Relaxed surfaces of SrNiSe2O8 (R-3)

Miller indices refer to the conventional cell with roughly a = 5.0 Å, c = 22.2 Å. A slab's termination, or an adsorbate's site, needn't be the most stable one. Unless it was free, the lattice is the bulk crystal's, which may come from another functional.

A (10-14) slab (4 Ni, 32 O, 8 Se and 4 Sr atoms, net moment 8 μB), relaxed in r2SCAN+U:
48
Lattice="4.9253 0 0 0 9.2008 0 0 0 28.3424" pbc="T T F"
O 3.983 3.156 7.793
O 0.243 0.35 8.231
O 0.87 6.91 8.387
O 1.487 4.207 8.6
Se 4.861 3.78 9.004
Se 0.088 8.168 9.099
Ni 2.398 5.966 9.226
O 3.381 7.846 9.197
Sr 2.53 1.423 9.264
O 4.07 5.01 9.799
O 0.109 2.592 10.156
O 0.777 8.547 10.561
O 1.651 5.808 11.094
O 2.53 2.867 11.61
O 3.271 0.368 11.752
O 4.015 6.728 12.094
Sr 0.018 3.969 12.428
Se 2.449 6.356 12.44
Ni 4.921 8.549 12.444
Se 2.481 1.546 12.604
O 0.885 1.194 12.814
O 1.634 7.56 13.21
O 2.473 5.076 13.473
O 3.252 2.001 13.982
O 4.136 8.491 14.36
O 4.915 5.416 14.869
O 0.828 2.932 15.132
O 1.577 0.097 15.529
Se 4.907 8.946 15.739
Ni 2.466 1.943 15.898
Se 0.014 4.136 15.903
Sr 2.444 6.523 15.915
O 3.373 3.764 16.248
O 4.117 0.924 16.59
O 4.858 7.625 16.732
O 0.811 4.684 17.248
O 1.686 1.945 17.781
O 2.353 7.9 18.187
O 3.318 5.482 18.543
O 4.007 2.646 19.145
Ni 0.065 4.526 19.117
Sr 4.858 9.069 19.078
Se 2.375 2.324 19.243
Se 2.527 6.712 19.339
O 0.976 6.285 19.742
O 1.593 3.582 19.955
O 2.22 0.941 20.112
O 3.405 7.336 20.549
